Relaxed structures: CoSn on amorphous HfO2

The learned potential PET-MAD made the oxide and the electrode by melting and quenching. DFT then relaxed the atoms toward forces of 0.1 eV/Å.

A periodic stack of oxide and electrode (Co32Hf42O84Sn32), relaxed in r2SCAN:
190
Lattice="10.5 0 0 0 10.5 0 0 0 27.2656" pbc="T T T"
O 7.313 1.608 0.036
O 3.885 4.51 0.06
O 10.015 0.866 0.202
Hf 3.156 2.557 0.236
O 1.897 6.603 0.442
O 8.858 4.052 0.485
Hf 5.735 0.498 0.606
Hf 6.876 3.512 0.636
Hf 6.185 7.661 0.589
O 1.68 9.203 0.867
O 4.585 9.287 0.899
O 4.387 6.875 1.085
O 7.228 9.481 1.056
O 9.777 8.912 1.34
O 5.074 2.452 1.352
O 10.113 6.041 1.397
Hf 0.218 4.118 1.516
O 2.464 1.242 1.63
Hf 0.47 0.184 1.802
O 7.679 6.905 1.833
O 2.253 3.879 2.037
Hf 0.794 7.577 2.026
Hf 3.978 5.177 2.127
O 5.941 4.713 2.201
O 0.167 2.295 2.417
O 7.552 2.882 2.592
O 5.767 0.48 2.657
Hf 8.187 8.844 2.841
O 9.107 0.286 2.889
O 2.621 8.325 3.028
Hf 4.348 9.548 3.173
O 5.982 8.438 3.348
Hf 7.583 5.256 3.414
Hf 2.348 2.21 3.481
Hf 5.766 2.393 3.528
O 1.333 6.143 3.546
O 4.015 3.516 3.72
O 9.477 4.337 3.656
O 9.88 7.992 3.653
O 1.267 0.355 3.846
Hf 9.075 2.081 3.776
O 4.151 6.12 3.882
O 3.971 0.962 4.254
O 7.675 6.829 4.569
O 6.389 4.275 4.678
O 7.224 1.604 4.825
Hf 2.7 7.354 4.824
O 1.223 3.033 4.859
O 7.911 9.322 4.852
Hf 0.701 4.936 5.014
O 4.122 8.81 5.115
Hf 4.527 4.75 5.495
Hf 6.135 8.041 5.508
O 9.658 1.319 5.56
O 1.12 8.415 5.617
Hf 9.386 7.78 5.693
O 2.51 5.485 5.816
Hf 0.802 10.435 5.775
Hf 7.948 0.267 6.208
O 4.545 2.811 6.216
O 10.03 5.977 6.162
Hf 4.305 0.876 6.313
O 5.202 6.459 6.287
O 5.969 10.117 6.413
O 2.441 0.468 6.696
O 9.624 9.603 6.708
O 7.643 7.768 6.952
Sn 7.316 6.994 8.886
Sn 8.033 2.84 8.972
Sn 5.474 1.432 9.13
Sn 0.079 1.061 9.259
Sn 1.963 3.856 9.431
Sn 4.859 4.704 10.121
Sn 9.655 8.63 10.145
Sn 3.874 7.582 10.217
Sn 6.267 9.345 10.186
Co 7.543 4.94 10.283
Sn 9.951 5.342 10.253
Sn 2.182 9.901 10.965
Co 6.471 2.936 11.212
Sn 8.133 1.08 11.468
Sn 3.991 1.79 11.551
Sn 0.499 2.589 11.718
Co 2.645 3.954 12.045
Co 10.376 10.493 11.963
Sn 1.685 6.392 12.134
Co 8.376 6.548 12.071
Co 8.05 9.065 12.064
Co 6.505 5.102 12.288
Co 4.232 6.005 12.344
Co 9.01 4.297 12.519
Co 10.226 8.019 12.588
Sn 6.06 7.668 12.805
Co 4.724 3.797 13.066
Co 1.809 8.819 13.308
Co 0.774 4.133 13.7
Co 5.119 1.582 13.849
Co 9.573 2.111 13.767
Sn 7.202 3.022 13.814
Sn 3.962 9.967 13.794
Co 10.016 6.074 13.874
Co 2.969 5.166 14.109
Co 8.376 7.786 14.095
Co 7.719 5.58 14.21
Sn 8.551 10.337 14.21
Sn 1.014 0.436 14.255
Co 5.362 5.565 14.432
Co 3.928 7.526 14.4
Co 1.69 6.939 14.714
Co 6.262 9.442 14.733
Sn 2.987 2.727 14.767
Co 10.406 8.353 14.925
Co 9.34 4.071 15.075
Co 5.253 3.525 15.43
Co 0.671 2.554 15.624
Co 6.557 7.266 15.598
Co 2.186 9.004 15.741
Co 0.899 5.08 15.868
Co 9.173 6.338 16.041
Sn 6.005 1.067 16.212
Co 10.271 10.238 16.295
Sn 3.6 5.789 16.537
Sn 8.906 1.8 16.689
Sn 6.946 5.006 16.672
Sn 4.612 8.709 16.701
Sn 8.312 8.681 16.798
Sn 0.812 7.406 17.218
Sn 1.834 0.472 17.432
Sn 1.95 3.417 17.794
Sn 9.705 4.452 17.814
Sn 4.974 3.165 18.051
O 3.065 1.543 20.447
O 7.577 5.292 20.444
O 0.124 6.84 20.421
O 7.892 8.608 20.791
Hf 8.678 6.86 21.012
O 5.861 0.271 21.135
Hf 1.697 2.805 21.078
O 2.12 4.731 21.337
O 10.355 2.454 21.496
Hf 4.469 1.412 21.82
O 4.977 3.555 21.834
Hf 1.269 6.561 22.029
Hf 6.703 4.702 22.104
Hf 7.251 9.834 22.188
O 9.309 10.482 22.302
O 3.34 6.662 22.538
O 7.307 6.546 22.63
O 9.828 6.64 22.767
O 3.412 10.298 22.849
O 2.661 2.582 22.872
O 8.283 3.848 22.922
Hf 3.496 4.568 22.986
Hf 9.281 1.892 23.05
O 1.436 8.383 23.056
O 7.303 1.315 23.153
O 5.628 8.649 23.303
Hf 3.575 8.398 23.625
O 5.368 5.296 23.747
O 1.281 5.33 23.802
Hf 10.327 9.422 23.753
O 4.909 1.613 23.923
O 8.268 8.861 23.866
O 0.659 0.783 24.098
Hf 9.571 5.124 24.07
Hf 6.957 7.517 24.433
O 10.145 3.238 24.498
Hf 3.174 0.886 24.591
O 3.351 4.249 24.992
Hf 6.598 1.515 25.087
O 7.96 5.753 25.075
O 8.773 1.075 25.183
O 2.925 7.028 25.354
O 3.266 9.506 25.378
Hf 5.164 5.13 25.741
O 10.178 9.195 25.682
Hf 0.134 1.87 25.831
O 6.272 3.437 25.851
Hf 1.833 5.437 25.862
O 10.329 5.825 25.885
O 5.44 7.269 25.885
O 6.571 10.176 25.916
O 2.061 1.533 26.13
O 4.481 1.344 26.414
O 7.906 7.883 26.484
Hf 8.61 9.925 26.666
O 1.088 3.619 26.998
Hf 8.704 6.094 27.099
Hf 3.092 8.213 27.106
O 6.662 5.533 27.238

A periodic stack of oxide and electrode (Co32Hf42O84Sn32), relaxed in r2SCAN:
190
Lattice="10.5 0 0 0 10.5 0 0 0 26.6966" pbc="T T T"
O 2.562 8.056 0.344
Hf 4.593 5.861 0.421
Hf 0.777 1.127 0.513
Hf 7.599 4.004 0.625
O 8.951 0.976 0.682
O 8.928 7.659 0.796
O 7.01 9.431 0.76
O 6.658 5.742 0.915
O 0.269 9.61 0.857
Hf 3.56 2.998 0.998
O 4.986 1.255 1.14
Hf 0.654 7.654 1.328
O 1.518 3.427 1.47
O 4.986 7.594 1.506
Hf 3.73 9.385 1.601
O 2.311 0.291 1.745
Hf 7.028 7.628 1.753
O 9.278 3.755 1.942
O 3.994 4.82 2.021
O 6.948 2.717 2.075
O 0.215 1.345 2.524
Hf 8.751 1.769 2.549
O 0.36 6.131 2.66
O 2.264 8.407 2.923
O 3.855 2.537 3.019
Hf 5.634 1.505 3.115
O 10.155 8.614 3.121
O 7.443 0.454 3.24
Hf 0.438 4.113 3.338
O 4.563 10.127 3.363
Hf 0.901 10.208 3.449
O 6.875 8.462 3.514
O 7.583 6.054 3.627
Hf 4.023 4.327 4.044
O 2.199 5.123 4.151
Hf 9.728 7.035 4.349
O 9.041 2.705 4.368
O 5.939 3.378 4.449
O 4.598 6.251 4.435
Hf 2.548 7.125 4.479
O 1.306 2.787 4.553
O 9.717 0.191 4.779
O 9.758 5.034 4.81
O 2.229 0.196 4.928
Hf 7.795 4.358 4.883
Hf 7.678 9.818 4.969
Hf 6.367 7.083 5.066
O 5.921 0.889 5.157
O 0.846 7.357 5.373
Hf 4.263 9.965 5.411
O 8.405 8.002 5.489
O 3.414 8.253 5.814
O 3.801 3.381 5.94
O 5.984 8.921 5.898
Hf 2.215 1.935 6.013
Hf 9.337 1.703 6.136
O 6.921 5.558 6.165
Hf 5.567 2.401 6.394
O 7.609 2.907 6.481
O 8.103 0.258 6.828
O 3.992 0.972 6.766
O 0.561 1.863 7.081
Sn 1.801 8.632 8.36
Sn 7.986 10.081 8.881
Sn 6.165 7.79 9.359
Sn 5.688 2.055 9.556
Sn 8.965 3.029 9.719
Sn 0.183 10.328 10.114
Sn 1.353 6.484 10.253
Sn 3.711 9.425 10.388
Sn 2.205 2.557 10.508
Sn 8.395 5.946 10.69
Co 6.131 10.266 10.67
Co 6.734 4.026 10.959
Sn 4.797 5.797 11.01
Co 8.397 0.852 11.11
Co 0.035 4.483 11.231
Co 4.211 1.102 11.562
Co 10.487 1.909 11.594
Co 2.6 4.735 11.581
Co 4.567 3.335 11.688
Co 1.455 8.729 11.689
Co 9.973 7.476 11.916
Co 6.461 1.808 12.037
Co 5.455 8.13 12.006
Sn 7.864 8.906 11.97
Co 10.085 10.03 12.61
Sn 8.707 3.425 12.777
Sn 1.983 0.756 12.917
Co 5.49 10.287 13.057
Co 0.895 3.325 13.241
Co 6.231 3.886 13.254
Sn 1.034 5.88 13.256
Sn 3.371 8.457 13.348
Co 7.88 0.525 13.504
Co 4.927 1.952 13.74
Sn 5.956 6.429 13.771
Sn 3.324 3.913 13.851
Co 10.075 1.47 14.026
Co 0.718 8.38 13.978
Sn 8.996 7.129 14.332
Co 7.005 8.891 14.374
Co 3.656 0.15 14.806
Co 7.786 4.87 14.827
Co 9.323 9.806 14.931
Co 1.103 10.344 15.134
Co 6.058 0.375 15.242
Co 10.011 3.655 15.182
Co 1.741 2.188 15.266
Sn 7.341 2.496 15.333
Co 5.204 4.621 15.458
Co 0.735 6.331 15.709
Co 2.538 8.457 15.704
Co 6.962 6.9 16.025
Sn 3.269 6.101 16.081
Sn 5.006 8.666 16.152
Sn 4.198 2.385 16.307
Sn 10.049 1.338 16.601
Sn 9.093 5.549 16.999
Sn 0.304 8.494 16.964
Sn 7.867 9.074 16.985
Sn 1.258 4.049 17.052
Sn 2.562 0.118 17.29
Sn 6.082 5.292 17.725
Sn 6.234 0.879 17.826
Sn 8.308 2.904 18.643
O 3.292 5.673 19.768
O 3.797 1.946 20.003
Hf 1.473 5.2 20.15
O 0.514 0.473 20.213
O 0.332 6.861 20.171
Hf 0.655 9.03 20.294
O 9.002 8.898 20.397
O 7.658 2.447 20.639
O 1.2 3.235 20.707
Hf 5.014 5.927 20.706
O 5.091 7.933 20.712
Hf 2.152 1.396 20.964
Hf 5.489 2.003 21.086
O 5.662 4.018 21.079
O 2.531 9.599 21.053
O 6.181 0.007 21.307
O 9.499 4.774 21.316
O 7.171 6.09 21.574
Hf 9.171 6.894 21.615
Hf 4.451 9.432 21.753
Hf 8.095 9.965 21.769
Hf 7.619 4.031 22.048
O 1.766 5.282 22.15
O 0.151 8.469 22.195
O 3.912 1.033 22.339
Hf 0.391 3.752 22.617
O 4.437 6.037 22.618
O 7.67 8.306 22.656
O 1.44 1.934 22.916
O 6.485 2.406 22.932
O 9.393 0.286 23.083
O 9.098 3.106 23.343
O 9.422 6.219 23.444
Hf 6.232 6.962 23.536
O 4.841 8.652 23.535
O 6.688 4.9 23.834
Hf 2.862 5.518 23.947
Hf 0.428 9.53 23.857
O 3.787 3.542 23.97
Hf 3.034 1.595 24.221
O 2.039 7.345 24.195
O 2.384 10.068 24.324
O 1.13 4.395 24.41
Hf 5.713 3.299 24.562
Hf 8.987 1.695 24.812
O 4.944 1.35 24.905
Hf 3.402 8.424 25.128
O 9.851 8.46 25.076
O 7.718 0.06 25.171
O 4.483 6.596 25.155
O 7.228 7.26 25.206
Hf 9.086 6.579 25.347
O 10.463 0.345 25.389
O 7.303 2.553 25.799
O 10.369 2.637 26.03
O 9.006 4.751 26.126
O 2.502 1.909 26.198
Hf 6.047 0.423 26.3
O 2.842 4.86 26.334
Hf 0.782 4.392 26.428
O 4.526 9.619 26.384
O 0.431 6.368 26.494
O 5.249 3.872 26.588
Hf 8.911 9.568 26.586

A periodic stack of oxide and electrode (Co32Hf42O84Sn32), relaxed in r2SCAN:
190
Lattice="10.5 0 0 0 10.5 0 0 0 26.7271" pbc="T T T"
Hf 8.004 5 0.14
Hf 8.016 9.86 0.106
Hf 5.329 7.151 0.327
O 1.624 0.733 0.431
O 9.491 8.477 0.463
O 4.163 0.55 0.756
O 6.861 1.08 0.993
O 1.42 5.891 1.008
O 6.46 8.951 1.01
O 1.482 8.471 1.126
O 6.843 6.238 1.348
O 3.977 8.413 1.392
O 2.327 3.492 1.542
O 9.467 5.553 1.499
O 3.991 5.819 1.462
O 10.256 2.712 1.565
O 4.777 2.877 1.737
O 9.078 0.089 1.812
O 7.638 3.771 1.811
Hf 2.558 1.387 2.219
Hf 5.637 10.342 2.348
Hf 8.351 1.966 2.392
Hf 0.451 4.492 2.357
Hf 2.632 7.2 2.37
Hf 10.248 8.977 2.468
O 1.193 0.022 2.879
Hf 4.139 4.29 2.935
Hf 7.777 5.803 3.164
O 8.696 7.647 3.233
O 3.887 0.262 3.299
O 6.784 1.218 3.443
O 0.811 7.304 3.375
O 2.223 5.184 3.46
O 5.631 5.44 3.676
O 1.881 2.298 3.95
O 9.329 4.478 3.87
O 5.988 9.418 4.097
O 9.316 1.759 4.239
O 3.263 7.746 4.199
O 9.928 9.58 4.429
O 4.277 3.289 4.73
Hf 0.776 0.584 4.801
O 7.407 6.505 5.132
Hf 1.531 6.504 5.169
Hf 4.136 9.495 5.166
Hf 7.099 0.487 5.31
Hf 8.832 8.022 5.31
Hf 9.475 3.288 5.602
Hf 5.248 6.215 5.623
O 2.289 10.163 5.627
Hf 2.349 3.468 5.68
O 0.677 4.684 5.652
O 3.208 5.518 5.862
O 5.273 0.699 6.026
O 7.465 2.437 6.022
O 0.565 2.182 6.147
O 0.001 7.337 6.112
O 7.974 9.509 6.248
O 4.862 8.023 6.299
Hf 5.3 2.837 6.47
O 5.742 4.743 6.815
O 3.444 2.812 7.164
Sn 9.534 3.793 8.8
Sn 7.468 5.891 8.861
Sn 6.872 2.134 9.289
Sn 10.423 7.346 9.393
Sn 2.661 5.75 9.502
Sn 3.466 0.738 9.659
Co 9.041 1.89 10.572
Co 0.648 4.674 10.632
Sn 9.467 9.947 10.648
Sn 1.238 2.192 10.65
Co 7.562 4.068 10.733
Sn 2.394 8.734 10.76
Co 9.271 5.812 10.97
Sn 6.962 7.828 11.008
Sn 5.284 4.957 11.154
Co 2.809 4.285 11.654
Co 3.582 6.692 12.026
Sn 4.443 2.094 12.112
Co 9.161 7.752 12.283
Sn 7.567 1.02 12.434
Sn 9.402 3.542 12.447
Co 7.535 5.634 12.5
Sn 1.138 6.375 12.501
Sn 4.675 9.108 12.538
Co 0.521 9.183 12.518
Co 2.35 0.27 12.715
Co 10.493 1.064 12.705
Co 6.573 3.389 13.085
Co 5.625 6.781 13.144
Co 4.426 4.41 13.602
Sn 1.957 2.854 13.66
Co 9.508 5.815 13.692
Co 9.043 9.862 13.669
Co 2.346 8.413 13.792
Co 5.601 0.542 13.875
Sn 7.63 7.712 14.397
Co 10.309 7.96 14.41
Co 0.771 10.152 14.534
Co 6.623 5.239 14.651
Co 4.229 2.373 14.767
Co 8.402 3.913 14.766
Sn 3.694 6.495 14.838
Co 0.199 4.138 14.91
Co 5.07 8.754 15.018
Sn 3.166 0.039 15.146
Co 1.122 6.232 15.119
Sn 9.87 1.776 15.194
Sn 6.683 2.262 15.485
Co 2.705 4.259 15.696
Co 9.216 5.947 15.939
Co 5.045 4.367 16.009
Co 5.859 6.748 16.304
Sn 9.391 9.598 16.331
Co 5.304 0.389 16.363
Co 6.931 9.091 16.376
Sn 1.521 8.309 16.574
Sn 7.419 4.545 17.249
Sn 3.777 2.387 17.285
Sn 0.706 4.818 17.283
Sn 4.605 8.732 17.615
Sn 4.039 5.58 17.893
Sn 7.793 7.349 17.988
Sn 7.178 0.499 18.065
Sn 9.948 2.489 18.772
O 1.096 1.299 19.451
O 10.451 8.216 19.736
O 2.794 9.934 20.296
Hf 0.737 9.864 20.386
O 4.753 1.094 20.467
Hf 2.828 1.632 20.539
O 3.549 3.604 20.464
O 6.615 9.078 20.557
O 8.663 5.874 20.73
O 9.732 3.107 20.835
O 6.157 4.747 20.877
O 4.716 7.298 20.898
O 9.559 0.353 20.987
O 7.147 2.275 21.014
Hf 3.538 5.604 21.055
Hf 4.595 9.442 21.1
O 1.687 6.123 21.192
Hf 7.547 0.302 21.307
Hf 10.341 7.001 21.349
Hf 6.819 7.079 21.285
Hf 5.267 2.934 21.57
Hf 8.046 4.167 21.557
O 1.491 0.799 22.049
O 8.508 7.993 22.182
O 0.756 8.74 22.187
Hf 10.205 1.856 22.406
O 5.896 0.035 22.495
O 3.632 2.129 22.557
O 4.277 4.952 22.818
O 3.686 9.201 22.903
O 7.247 5.599 23.044
O 8.433 0.978 23.121
O 1.1 3.361 23.13
O 9.977 6.151 23.223
O 6.164 7.83 23.173
O 9.001 3.436 23.288
O 6.288 3.169 23.356
Hf 1.859 9.726 23.551
Hf 8.127 7.182 24.042
Hf 2.54 2.227 24.195
Hf 5.639 9.507 24.204
Hf 5.611 4.921 24.32
O 0.69 1.077 24.41
Hf 0.035 4.609 24.371
Hf 7.782 2.233 24.595
O 3.151 0.341 24.853
O 7.56 8.953 25.024
O 6.204 0.887 25.174
O 1.498 5.796 25.255
O 1.48 8.661 25.26
O 3.92 3.141 25.489
O 6.77 6.268 25.515
O 9.338 6.237 25.609
O 1.371 3.323 25.701
O 9.257 3.554 25.742
O 4.322 5.761 25.729
O 4.54 8.617 25.673
O 8.882 1.005 25.906
O 6.608 3.604 25.883
Hf 0.134 1.855 26.413
Hf 0.471 7.233 26.422
Hf 2.756 4.726 26.529
Hf 2.943 9.594 26.613
Hf 5.339 2.085 26.685
